Relaxed point defects in ZrCaCu2O4 (Pbcm)

Each is one defect in a periodic cell, named by the atoms that it adds and removes. Nearby atoms may have rearranged, and its site needn't be the most stable one. Unless it was free, the lattice is the bulk crystal's, which may come from another functional.

Cu in place of one O atom (Ca16Cu33O63Zr16, charge -3), loosely relaxed in r2SCAN:
128
Lattice="-6.8973 0 11.449 -6.8973 0 -11.449 -6.8973 -11.6773 0" pbc="T T T"
Zr -12.915 -10.296 -11.1
Cu -11.052 -8.335 -9.386
Cu -13.23 -8.341 -8.799
Cu -11.729 -6.118 -8.702
Cu -14.253 -10.517 -8.597
Cu -11.832 -10.491 -8.587
Cu -9.316 -2.346 -8.618
O -11.423 -5.303 -6.929
O -14.621 -11.338 -6.816
O -11.307 -11.123 -6.832
O -6.185 -2.548 -6.8
O -9.332 -2.329 -6.818
O -9.196 -8.162 -6.685
O -7.6 -5.506 -6.747
O -12.958 -8.269 -6.646
Zr -12.937 -10.202 -5.982
Ca -9.525 -4.414 -5.854
Zr -7.782 -1.43 -5.773
Ca -9.522 -10.228 -5.688
Ca -11.2 -7.3 -5.656
Ca -11.207 -1.484 -5.701
Zr -7.749 -7.31 -5.556
O -14.538 -9.171 -4.786
O -13.109 -6.192 -4.758
O -6.187 -0.419 -4.762
O -11.419 -9.416 -4.705
O -11.393 -3.575 -4.747
O -7.658 -3.359 -4.74
O -9.318 -0.63 -4.676
O -9.29 -6.383 -4.595
Cu -14.471 -9.16 -2.951
Cu -11.507 -9.415 -2.908
Cu -13.203 -6.208 -2.939
Cu -11.462 -3.568 -2.939
Cu -4.586 -3.477 -2.876
Cu -7.604 -3.318 -2.909
Cu -9.243 -0.573 -2.877
Cu -2.388 -0.609 -2.872
Cu -6.232 -0.394 -2.932
Cu -9.192 -6.398 -2.782
Cu -6.332 -6.245 -2.79
Cu -7.424 -9.068 -2.628
O -11.421 -9.379 -1.097
O -14.545 -9.155 -1.091
O -16.16 -6.419 -1.138
O -13.117 -6.244 -1.097
O -11.441 -3.538 -1.125
O -4.56 -3.508 -1.077
O -14.577 -3.351 -1.078
O -7.652 -3.263 -1.078
O -9.319 -0.559 -1.078
O -2.453 -0.573 -1.076
O -6.207 -0.375 -1.088
O -9.332 -6.397 -0.975
O -6.323 -6.239 -0.961
O -13.093 -0.389 -0.965
O -18.382 -9.368 -0.936
O -7.474 -9.045 -0.739
Ca -11.251 -7.285 -0.083
Zr -12.972 -4.373 -0.059
Ca -11.219 -1.473 -0.064
Ca -4.331 -1.452 -0.057
Ca -16.442 -10.228 0.024
Zr -12.937 -10.212 -0.032
Ca -9.505 -10.197 0.039
Zr -14.674 -7.303 -0.049
Ca -2.652 -4.377 -0.01
Ca -9.533 -4.336 -0.023
Zr -7.8 -1.441 -0.031
Zr -0.923 -1.44 -0.014
Zr -6.075 -4.38 0.089
Zr -7.917 -7.243 0.3
O -14.528 -11.253 1.034
O -13.092 -8.352 1.028
O -9.565 -8.171 1.048
O -14.545 -5.455 1.021
O -11.463 -5.224 1.033
O -4.519 -5.228 0.995
O -13.108 -2.55 0.996
O -6.191 -2.441 1.026
O -9.318 -2.291 1.04
O -2.461 -2.343 1.027
O -7.753 -11.402 1.068
O -18.207 -11.261 1.099
O -11.443 -11.09 1.058
O -16.124 -8.161 1.106
O -7.722 -5.235 1.061
Cu -8.701 -8.212 2.827
Cu -7.394 -6.166 2.806
Cu -11.552 -5.242 2.847
Cu -13.138 -2.658 2.823
Cu -9.208 -2.271 2.848
Cu -6.227 -2.284 2.85
Cu -14.418 -11.273 2.874
Cu -11.546 -11.124 2.873
Cu -13.17 -8.349 2.882
Cu -14.45 -5.516 2.861
Cu -15.792 -8.072 2.957
O -9.451 -8.241 4.634
O -7.662 -5.334 4.592
O -9.297 -2.311 4.65
O -14.512 -11.248 4.717
O -11.441 -11.085 4.691
O -13.087 -8.372 4.74
O -11.416 -5.272 4.655
O -6.16 -2.452 4.664
Zr -7.788 -7.321 5.41
Zr -6.021 -4.442 5.557
Ca -9.5 -10.217 5.75
Zr -12.927 -4.376 5.714
Ca -9.486 -4.389 5.697
Zr -7.772 -1.48 5.721
Ca -11.211 -1.439 5.684
Zr -12.923 -10.222 5.792
Ca -11.173 -7.314 5.768
O -9.253 -6.44 6.692
O -7.614 -3.319 6.715
O -13.037 -6.215 6.831
O -11.402 -3.509 6.762
O -9.302 -0.62 6.777
O -6.191 -0.409 6.816
O -11.41 -9.384 6.873
O -14.478 -9.152 6.948
Cu -9.168 -6.417 8.492
Cu -7.589 -3.376 8.541
Cu -11.547 -9.411 8.69
Cu -6.228 -0.371 8.655
Ca -11.247 -7.183 11.077

Cu in place of one O atom (Ca16Cu33O63Zr16, charge +2, atomic moments summing to 0.7 μB), loosely relaxed in r2SCAN:
128
Lattice="-6.8973 0 11.449 -6.8973 0 -11.449 -6.8973 -11.6773 0" pbc="T T T"
Zr -12.914 -10.236 -11.396
Cu -9.859 -6.518 -9.511
Cu -14.465 -11.304 -8.583
Cu -13.084 -8.338 -8.641
Cu -11.609 -5.165 -8.589
Cu -9.239 -2.351 -8.598
O -14.529 -11.295 -6.758
O -11.399 -11.098 -6.768
O -13.093 -8.384 -6.805
O -9.267 -8.217 -6.827
O -7.65 -5.485 -6.806
O -11.44 -5.216 -6.795
O -6.183 -2.522 -6.762
O -9.3 -2.334 -6.793
Ca -11.202 -7.322 -5.818
Zr -12.929 -10.235 -5.727
Ca -9.511 -10.236 -5.691
Zr -7.786 -7.328 -5.69
Zr -12.941 -4.387 -5.673
Ca -9.514 -4.391 -5.74
Ca -11.204 -1.476 -5.735
Zr -7.791 -1.477 -5.711
O -11.415 -9.341 -4.675
O -14.523 -9.17 -4.675
O -9.333 -6.46 -4.688
O -13.058 -6.284 -4.696
O -11.396 -3.525 -4.659
O -7.634 -3.356 -4.695
O -9.313 -0.61 -4.666
O -6.181 -0.418 -4.685
Cu -11.473 -9.316 -2.869
Cu -7.547 -9.184 -2.855
Cu -9.242 -6.429 -2.876
Cu -13.112 -6.32 -2.875
Cu -6.334 -6.164 -2.902
Cu -4.601 -3.565 -2.856
Cu -11.449 -3.494 -2.859
Cu -7.535 -3.359 -2.863
Cu -9.234 -0.578 -2.865
Cu -2.339 -0.598 -2.861
Cu -6.236 -0.437 -2.861
Cu -14.51 -9.11 -2.837
O -18.261 -9.443 -1.069
O -11.419 -9.337 -1.061
O -9.285 -6.446 -1.064
O -6.268 -6.161 -1.079
O -11.37 -3.503 -1.053
O -9.269 -0.594 -1.058
O -2.404 -0.608 -1.055
O -7.593 -9.161 -1.025
O -14.576 -9.144 -0.979
O -16.174 -6.574 -1.005
O -12.992 -6.231 -1.047
O -4.505 -3.572 -1.04
O -14.465 -3.322 -1.04
O -7.567 -3.338 -1.021
O -13.066 -0.395 -1.029
O -6.16 -0.41 -1.029
Zr -14.473 -7.234 -0.119
Ca -16.396 -10.271 -0.026
Zr -12.9 -10.251 -0.007
Ca -9.493 -10.222 -0.038
Ca -11.13 -7.303 0.024
Zr -7.786 -7.309 0.019
Ca -9.468 -4.381 -0.03
Zr -7.762 -1.47 0.008
Ca -4.281 -1.481 -0.001
Zr -0.874 -1.453 -0.014
Ca -11.171 -1.438 -0.017
Zr -6.028 -4.373 0.054
Zr -12.856 -4.298 0.057
O -14.531 -11.262 1.032
O -7.627 -11.277 1.036
O -11.391 -11.087 1.047
O -13.053 -8.335 1.029
O -6.099 -8.307 0.973
O -14.487 -5.416 0.985
O -4.392 -5.406 1.046
O -13.032 -2.478 1.043
O -2.38 -2.375 1.036
O -18.258 -11.084 1.074
O -9.284 -8.194 1.065
O -7.609 -5.438 1.053
O -11.357 -5.244 1.059
O -6.145 -2.52 1.05
O -9.278 -2.331 1.051
Cu -15.603 -8.288 2.845
Cu -14.572 -5.592 2.811
Cu -14.513 -11.161 2.857
Cu -18.35 -11.108 2.876
Cu -11.453 -11.097 2.854
Cu -13.109 -8.389 2.855
Cu -9.239 -8.189 2.87
Cu -7.545 -5.414 2.877
Cu -11.402 -5.269 2.861
Cu -6.214 -2.599 2.873
Cu -13.122 -2.439 2.868
Cu -9.244 -2.354 2.859
O -14.541 -11.268 4.677
O -11.407 -11.099 4.654
O -13.069 -8.376 4.68
O -9.312 -8.171 4.67
O -7.635 -5.443 4.703
O -11.393 -5.266 4.659
O -6.188 -2.541 4.695
O -9.314 -2.349 4.662
Zr -12.921 -10.244 5.729
Ca -9.504 -10.237 5.715
Ca -11.2 -7.312 5.745
Zr -7.777 -7.322 5.708
Zr -12.932 -4.39 5.682
Ca -11.204 -1.484 5.738
Zr -7.793 -1.466 5.699
Ca -9.513 -4.397 5.751
O -13.092 -6.249 6.731
O -11.396 -9.377 6.778
O -14.519 -9.181 6.77
O -9.284 -6.465 6.81
O -11.432 -3.553 6.787
O -7.643 -3.323 6.764
O -9.303 -0.621 6.785
O -6.189 -0.422 6.755
Cu -11.416 -9.432 8.576
Cu -9.149 -6.574 8.61
Cu -7.534 -3.3 8.583
Cu -6.249 -0.417 8.587
Ca -11.349 -7.298 11.021
Ca -9.451 -4.375 11.311

Cu in place of one O atom (Ca16Cu33O63Zr16, charge -2, atomic moments summing to 0.8 μB), loosely relaxed in r2SCAN:
128
Lattice="-6.8973 0 11.449 -6.8973 0 -11.449 -6.8973 -11.6773 0" pbc="T T T"
Zr -12.898 -10.302 -11.155
Cu -11.14 -8.307 -9.439
Cu -13.306 -8.367 -8.778
Cu -11.626 -5.904 -8.698
Cu -14.31 -10.65 -8.601
Cu -11.823 -10.469 -8.598
Cu -9.316 -2.339 -8.599
O -11.423 -5.338 -6.898
O -14.592 -11.302 -6.799
O -11.335 -11.101 -6.84
O -6.182 -2.543 -6.791
O -9.329 -2.327 -6.802
O -12.963 -8.304 -6.684
O -9.22 -8.15 -6.702
O -7.604 -5.499 -6.746
Zr -12.925 -10.201 -5.905
Ca -9.519 -4.416 -5.836
Zr -7.779 -1.437 -5.768
Ca -16.397 -10.216 -5.68
Ca -9.513 -10.228 -5.703
Ca -11.206 -1.484 -5.694
Ca -11.205 -7.306 -5.626
Zr -7.752 -7.312 -5.572
O -14.527 -9.158 -4.771
O -13.12 -6.212 -4.757
O -6.179 -0.423 -4.754
O -11.407 -9.42 -4.679
O -11.393 -3.582 -4.744
O -7.655 -3.347 -4.734
O -9.307 -0.628 -4.672
O -9.289 -6.392 -4.594
Cu -11.499 -9.408 -2.881
Cu -14.472 -9.154 -2.939
Cu -13.213 -6.23 -2.934
Cu -11.46 -3.571 -2.936
Cu -4.563 -3.487 -2.874
Cu -7.598 -3.314 -2.902
Cu -9.239 -0.574 -2.872
Cu -2.366 -0.604 -2.87
Cu -6.231 -0.401 -2.927
Cu -9.193 -6.402 -2.783
Cu -6.343 -6.247 -2.802
Cu -7.429 -9.059 -2.648
O -16.133 -6.395 -1.16
O -11.425 -9.366 -1.076
O -14.554 -9.156 -1.077
O -13.118 -6.249 -1.089
O -11.438 -3.537 -1.123
O -4.543 -3.524 -1.071
O -14.578 -3.337 -1.056
O -7.641 -3.275 -1.07
O -9.313 -0.562 -1.072
O -2.433 -0.585 -1.072
O -6.201 -0.378 -1.083
O -18.37 -9.39 -0.958
O -9.34 -6.399 -0.973
O -6.326 -6.24 -0.974
O -13.087 -0.395 -0.966
O -7.463 -9.041 -0.76
Ca -11.254 -7.289 -0.051
Zr -12.965 -4.374 -0.058
Ca -11.209 -1.481 -0.053
Ca -4.325 -1.456 -0.058
Ca -16.433 -10.227 0.036
Zr -12.935 -10.219 -0.022
Ca -9.504 -10.202 0.003
Zr -14.68 -7.298 -0.047
Ca -2.643 -4.38 0.008
Ca -9.533 -4.337 -0.02
Zr -0.915 -1.45 0.002
Zr -7.795 -1.445 -0.026
Zr -6.077 -4.378 0.072
Zr -7.91 -7.236 0.271
O -14.528 -11.257 1.035
O -13.118 -8.354 1.035
O -9.534 -8.197 1.036
O -14.543 -5.454 1.024
O -4.519 -5.309 0.966
O -11.461 -5.221 1.037
O -13.101 -2.548 1.006
O -6.18 -2.457 1.028
O -9.309 -2.295 1.045
O -2.454 -2.335 1.046
O -7.728 -11.359 1.061
O -18.215 -11.256 1.099
O -11.433 -11.094 1.056
O -16.216 -8.098 1.084
O -7.708 -5.24 1.054
Cu -8.798 -8.177 2.823
Cu -7.401 -6.173 2.798
Cu -13.135 -2.654 2.833
Cu -14.421 -11.285 2.872
Cu -11.527 -11.137 2.872
Cu -13.188 -8.348 2.882
Cu -15.877 -8.028 2.936
Cu -14.456 -5.516 2.863
Cu -11.551 -5.231 2.85
Cu -9.199 -2.271 2.853
Cu -6.227 -2.301 2.853
O -9.436 -8.256 4.635
O -7.651 -5.333 4.588
O -14.513 -11.257 4.713
O -11.433 -11.09 4.69
O -13.094 -8.374 4.731
O -11.416 -5.264 4.656
O -6.161 -2.464 4.67
O -9.291 -2.31 4.655
Zr -7.781 -7.316 5.407
Zr -6.033 -4.439 5.586
Zr -12.925 -4.377 5.72
Ca -9.487 -4.388 5.696
Zr -7.771 -1.48 5.731
Ca -11.204 -1.438 5.676
Zr -12.923 -10.226 5.778
Ca -11.176 -7.315 5.754
O -9.25 -6.445 6.674
O -7.611 -3.327 6.733
O -13.042 -6.221 6.821
O -11.401 -3.506 6.764
O -9.303 -0.613 6.778
O -6.187 -0.409 6.814
O -11.415 -9.379 6.86
O -14.49 -9.155 6.931
Cu -9.142 -6.411 8.472
Cu -7.591 -3.362 8.564
Cu -11.547 -9.417 8.671
Cu -6.229 -0.388 8.652
Ca -11.225 -7.188 10.983

Cu in place of one O atom (Ca16Cu33O63Zr16, charge -4, atomic moments summing to 0.6 μB), loosely relaxed in r2SCAN:
128
Lattice="-6.8973 0 11.449 -6.8973 0 -11.449 -6.8973 -11.6773 0" pbc="T T T"
Zr -12.944 -10.227 -11.077
Cu -11.044 -8.366 -9.355
Cu -13.235 -8.333 -8.83
Cu -11.744 -6.168 -8.685
Cu -14.267 -10.483 -8.582
Cu -11.85 -10.518 -8.583
Cu -9.309 -2.341 -8.624
O -11.421 -5.281 -6.921
O -14.629 -11.351 -6.814
O -11.3 -11.151 -6.829
O -6.181 -2.551 -6.792
O -9.331 -2.33 -6.823
O -9.19 -8.158 -6.694
O -7.602 -5.5 -6.748
O -12.97 -8.266 -6.598
Zr -12.933 -10.203 -6.002
Ca -9.528 -4.405 -5.85
Zr -7.784 -1.431 -5.771
Ca -9.516 -10.229 -5.713
Ca -11.199 -7.3 -5.678
Ca -11.208 -1.482 -5.706
Zr -7.749 -7.313 -5.564
O -14.554 -9.191 -4.785
O -13.1 -6.182 -4.753
O -6.189 -0.427 -4.763
O -11.4 -9.423 -4.73
O -11.391 -3.561 -4.738
O -7.659 -3.364 -4.737
O -9.324 -0.636 -4.673
O -9.29 -6.38 -4.618
Cu -14.471 -9.165 -2.955
Cu -11.481 -9.428 -2.936
Cu -13.185 -6.19 -2.936
Cu -11.461 -3.565 -2.931
Cu -4.578 -3.486 -2.87
Cu -7.599 -3.323 -2.907
Cu -9.241 -0.58 -2.874
Cu -2.355 -0.574 -2.869
Cu -6.231 -0.399 -2.934
Cu -9.191 -6.407 -2.801
Cu -6.333 -6.238 -2.786
Cu -7.509 -9.106 -2.664
O -11.424 -9.391 -1.119
O -14.539 -9.154 -1.098
O -16.162 -6.417 -1.13
O -13.107 -6.238 -1.095
O -11.432 -3.537 -1.117
O -4.55 -3.507 -1.074
O -14.569 -3.35 -1.06
O -7.647 -3.263 -1.077
O -9.315 -0.563 -1.077
O -2.454 -0.57 -1.073
O -6.208 -0.38 -1.091
O -9.302 -6.421 -1
O -6.306 -6.227 -0.96
O -13.109 -0.38 -0.982
O -18.38 -9.356 -0.948
O -7.552 -9.094 -0.801
Zr -14.671 -7.303 -0.052
Ca -11.216 -7.289 -0.108
Ca -4.328 -1.456 -0.056
Ca -11.233 -1.447 -0.064
Ca -16.456 -10.224 0.009
Zr -12.938 -10.211 -0.044
Ca -9.503 -10.193 0.04
Zr -12.961 -4.37 -0.049
Ca -9.513 -4.369 -0.035
Ca -2.652 -4.373 -0.001
Zr -7.802 -1.45 -0.027
Zr -0.905 -1.413 -0.018
Zr -6.072 -4.392 0.102
Zr -7.878 -7.285 0.346
O -14.53 -11.253 1.025
O -13.08 -8.352 1.016
O -14.541 -5.454 1.021
O -11.454 -5.234 1.036
O -4.514 -5.214 1.023
O -13.1 -2.546 1.004
O -6.191 -2.434 1.029
O -9.326 -2.303 1.033
O -2.453 -2.334 1.023
O -7.75 -11.395 1.086
O -18.197 -11.24 1.092
O -11.452 -11.091 1.052
O -16.118 -8.167 1.094
O -9.562 -8.176 1.072
O -7.704 -5.233 1.077
Cu -7.403 -6.155 2.836
Cu -13.132 -2.655 2.831
Cu -9.223 -2.276 2.84
Cu -14.42 -11.276 2.862
Cu -11.545 -11.125 2.866
Cu -13.169 -8.344 2.87
Cu -8.692 -8.224 2.855
Cu -15.786 -8.038 2.946
Cu -14.453 -5.516 2.861
Cu -11.548 -5.251 2.852
Cu -6.229 -2.284 2.851
O -7.67 -5.315 4.617
O -9.3 -2.312 4.647
O -14.513 -11.254 4.702
O -11.441 -11.091 4.681
O -13.077 -8.367 4.725
O -9.468 -8.239 4.656
O -11.416 -5.271 4.661
O -6.163 -2.45 4.666
Zr -7.793 -7.321 5.412
Zr -6.019 -4.439 5.565
Ca -9.505 -10.224 5.741
Zr -12.93 -4.38 5.719
Ca -9.485 -4.385 5.711
Zr -7.774 -1.477 5.72
Ca -11.209 -1.443 5.699
Zr -12.926 -10.219 5.779
Ca -11.177 -7.314 5.786
O -9.26 -6.432 6.702
O -7.617 -3.303 6.734
O -13.041 -6.217 6.832
O -11.403 -3.516 6.768
O -9.297 -0.613 6.777
O -6.193 -0.405 6.802
O -11.417 -9.391 6.866
O -14.489 -9.165 6.909
Cu -9.178 -6.412 8.5
Cu -7.586 -3.358 8.561
Cu -6.262 -0.333 8.644
Cu -11.553 -9.414 8.684
Ca -11.255 -7.188 11.121

Cu in place of one Ca atom (Ca15Cu33O64Zr16, charge -1), loosely relaxed in r2SCAN:
128
Lattice="-6.8973 0 11.449 -6.8973 0 -11.449 -6.8973 -11.6773 0" pbc="T T T"
Ca -9.491 -4.402 -11.436
Zr -7.761 -1.459 -11.427
Cu -14.451 -11.288 -8.591
Cu -13.084 -8.342 -8.591
Cu -11.453 -5.269 -8.588
Cu -9.239 -2.34 -8.588
O -14.508 -11.281 -6.759
O -13.051 -8.355 -6.76
O -7.614 -5.443 -6.761
O -11.382 -5.256 -6.779
O -6.156 -2.518 -6.758
O -9.289 -2.331 -6.781
O -11.348 -11.09 -6.72
O -9.301 -8.208 -6.715
Zr -12.904 -10.222 -5.731
Ca -11.182 -7.304 -5.703
Zr -12.907 -4.389 -5.73
Ca -9.486 -4.385 -5.729
Ca -11.181 -1.468 -5.723
Zr -7.761 -1.467 -5.729
Ca -9.484 -10.23 -5.64
O -11.407 -9.347 -4.654
O -14.518 -9.17 -4.7
O -9.279 -6.424 -4.664
O -13.063 -6.248 -4.69
O -11.386 -3.527 -4.67
O -7.61 -3.329 -4.692
O -9.283 -0.602 -4.672
O -6.161 -0.412 -4.693
Cu -11.475 -9.341 -2.853
Cu -14.519 -9.206 -2.868
Cu -7.529 -9.164 -2.855
Cu -9.234 -6.416 -2.859
Cu -13.121 -6.243 -2.861
Cu -6.196 -6.248 -2.859
Cu -11.454 -3.499 -2.862
Cu -4.556 -3.502 -2.865
Cu -7.529 -3.327 -2.86
Cu -2.308 -0.647 -2.855
Cu -9.195 -0.508 -2.865
Cu -6.19 -0.405 -2.865
Cu -16.378 -10.129 -1.266
O -18.236 -9.434 -1.059
O -11.421 -9.36 -1.053
O -16.199 -6.438 -1.077
O -9.291 -6.433 -1.055
O -11.375 -3.478 -1.058
O -4.475 -3.515 -1.062
O -2.394 -0.619 -1.056
O -9.251 -0.519 -1.058
O -14.555 -9.212 -1.034
O -7.621 -9.155 -1.035
O -6.151 -6.264 -1.034
O -13.057 -6.233 -1.039
O -14.516 -3.324 -1.035
O -7.608 -3.31 -1.035
O -13.075 -0.417 -1.048
O -6.159 -0.398 -1.046
Zr -19.785 -10.249 0.022
Zr -12.957 -10.235 0.044
Ca -9.504 -10.216 -0.039
Ca -18.041 -7.372 0.023
Zr -14.705 -7.332 0.006
Ca -11.202 -7.305 -0.007
Zr -7.763 -7.305 -0.001
Zr -12.905 -4.371 -0.013
Ca -9.486 -4.363 -0.012
Zr -6.006 -4.382 -0.018
Ca -4.297 -1.46 0.004
Ca -11.146 -1.379 -0.008
Zr -7.774 -1.408 0.029
O -7.667 -11.272 1.027
O -13.074 -8.353 1.033
O -6.159 -8.356 1.028
O -14.49 -5.418 1.024
O -7.613 -5.434 1.029
O -11.379 -5.238 1.049
O -13.054 -2.506 1.033
O -6.156 -2.533 1.034
O -9.299 -2.319 1.049
O -14.346 -11.377 1.133
O -11.366 -11.075 1.052
O -9.295 -8.164 1.053
O -4.503 -5.262 1.054
O -2.401 -2.338 1.058
O -18.494 -11.174 1.165
O -16.163 -7.929 1.17
Cu -14.414 -11.341 2.931
Cu -18.431 -11.167 2.937
Cu -11.455 -11.098 2.857
Cu -13.15 -8.339 2.863
Cu -9.239 -8.18 2.859
Cu -16.112 -8.058 2.94
Cu -14.458 -5.463 2.854
Cu -7.531 -5.434 2.856
Cu -11.451 -5.262 2.855
Cu -13.101 -2.472 2.861
Cu -6.223 -2.497 2.861
Cu -9.239 -2.342 2.857
O -14.539 -11.267 4.747
O -11.389 -11.094 4.666
O -13.057 -8.361 4.692
O -9.289 -8.17 4.665
O -7.612 -5.443 4.684
O -11.385 -5.253 4.661
O -6.157 -2.522 4.691
O -9.289 -2.342 4.663
Zr -12.908 -10.228 5.729
Ca -9.49 -10.226 5.716
Zr -14.661 -7.304 5.72
Ca -11.185 -7.304 5.721
Zr -7.763 -7.307 5.72
Zr -12.908 -4.39 5.721
Ca -9.488 -4.389 5.716
Ca -11.179 -1.475 5.733
Zr -7.769 -1.477 5.72
O -11.382 -9.359 6.775
O -14.486 -9.158 6.773
O -9.288 -6.439 6.772
O -13.052 -6.248 6.761
O -11.384 -3.529 6.777
O -7.611 -3.341 6.758
O -9.287 -0.64 6.795
O -6.151 -0.425 6.755
Cu -11.407 -9.404 8.583
Cu -9.232 -6.417 8.578
Cu -7.54 -3.329 8.588
Cu -6.222 -0.453 8.582

Cu in place of one Zr atom (Ca16Cu33O64Zr15, charge -3), relaxed in r2SCAN:
128
Lattice="-6.8973 0 11.449 -6.8973 0 -11.449 -6.8973 -11.6773 0" pbc="T T T"
Ca -11.239 -7.345 -11.439
Cu -14.514 -11.371 -8.579
Cu -11.479 -5.282 -8.586
Cu -9.228 -2.345 -8.597
Cu -13.121 -8.084 -8.517
O -11.418 -11.071 -6.765
O -9.303 -8.149 -6.771
O -7.627 -5.436 -6.755
O -11.4 -5.251 -6.774
O -6.172 -2.517 -6.753
O -9.305 -2.338 -6.784
O -14.52 -11.259 -6.744
O -13.058 -8.349 -6.708
Ca -9.505 -10.219 -5.753
Zr -7.781 -1.452 -5.758
Zr -12.916 -10.222 -5.701
Ca -11.197 -7.296 -5.704
Zr -7.781 -7.303 -5.699
Zr -12.925 -4.378 -5.724
Ca -9.5 -4.38 -5.729
O -11.38 -9.349 -4.662
O -14.542 -9.159 -4.689
O -9.307 -6.42 -4.669
O -13.081 -6.237 -4.692
O -11.396 -3.507 -4.682
O -7.629 -3.32 -4.7
O -9.301 -0.609 -4.68
O -6.173 -0.421 -4.687
Cu -11.447 -9.338 -2.858
Cu -14.511 -9.166 -2.86
Cu -7.624 -9.063 -2.89
Cu -9.235 -6.41 -2.854
Cu -13.162 -6.251 -2.865
Cu -6.27 -6.242 -2.866
Cu -11.469 -3.483 -2.868
Cu -4.56 -3.489 -2.869
Cu -7.562 -3.294 -2.867
Cu -9.231 -0.577 -2.87
Cu -2.363 -0.615 -2.866
Cu -6.216 -0.438 -2.858
O -13.112 -0.794 -1.166
O -11.374 -9.361 -1.059
O -18.161 -9.251 -1.102
O -7.727 -9.035 -1.1
O -16.194 -6.447 -1.062
O -9.325 -6.364 -1.054
O -6.185 -6.179 -1.052
O -11.385 -3.54 -1.066
O -4.511 -3.507 -1.07
O -9.273 -0.599 -1.075
O -2.429 -0.611 -1.069
O -14.496 -9.172 -1.037
O -13.067 -6.271 -1.045
O -14.541 -3.428 -1.039
O -7.621 -3.29 -1.043
O -6.155 -0.401 -1.035
Ca -16.463 -10.212 -0.009
Zr -12.892 -10.217 -0.002
Ca -9.379 -10.217 -0.006
Zr -7.736 -7.354 -0.012
Zr -14.683 -7.31 -0.014
Ca -11.169 -7.291 -0.019
Zr -12.931 -4.373 -0.033
Ca -9.505 -4.365 0.015
Zr -6.036 -4.381 0.028
Ca -2.606 -4.389 -0.014
Ca -4.27 -1.469 0.013
Ca -11.245 -1.405 -0.025
Zr -7.787 -1.448 0.011
Zr -0.834 -1.404 0.003
Cu -19.55 -10.153 0.091
O -14.499 -11.262 1.028
O -13.052 -8.357 1.032
O -14.515 -5.468 1.04
O -7.643 -5.334 1.034
O -6.171 -2.486 1.04
O -7.711 -11.388 1.078
O -18.142 -11.187 1.105
O -11.373 -11.075 1.053
O -16.173 -8.156 1.073
O -9.326 -8.146 1.067
O -11.408 -5.254 1.065
O -4.492 -5.219 1.062
O -13.081 -2.578 1.052
O -2.427 -2.39 1.052
O -9.302 -2.304 1.058
O -6.212 -7.991 1.152
Cu -14.514 -11.271 2.852
Cu -18.232 -11.166 2.868
Cu -11.447 -11.097 2.852
Cu -13.112 -8.313 2.856
Cu -16.132 -8.182 2.868
Cu -9.264 -8.137 2.865
Cu -14.451 -5.461 2.862
Cu -7.529 -5.432 2.854
Cu -11.456 -5.271 2.864
Cu -13.166 -2.515 2.866
Cu -6.262 -2.505 2.86
Cu -9.281 -2.27 2.862
O -14.542 -11.277 4.68
O -11.379 -11.084 4.655
O -13.065 -8.333 4.684
O -9.319 -8.168 4.677
O -7.629 -5.428 4.69
O -11.396 -5.249 4.676
O -6.182 -2.522 4.687
O -9.301 -2.322 4.673
Zr -12.916 -10.215 5.695
Ca -9.506 -10.219 5.746
Zr -7.783 -7.299 5.699
Zr -12.923 -4.379 5.724
Ca -9.498 -4.379 5.721
Ca -11.2 -1.454 5.701
Zr -7.781 -1.456 5.742
Ca -4.3 -1.46 5.699
Ca -11.201 -7.301 5.752
O -14.524 -9.177 6.727
O -6.159 -0.407 6.702
O -11.42 -9.368 6.762
O -9.298 -6.433 6.773
O -13.073 -6.239 6.753
O -11.395 -3.51 6.769
O -7.63 -3.329 6.753
O -9.314 -0.589 6.77
Cu -6.221 -0.681 8.509
Cu -11.348 -9.277 8.582
Cu -9.273 -6.483 8.584
Cu -7.528 -3.332 8.59
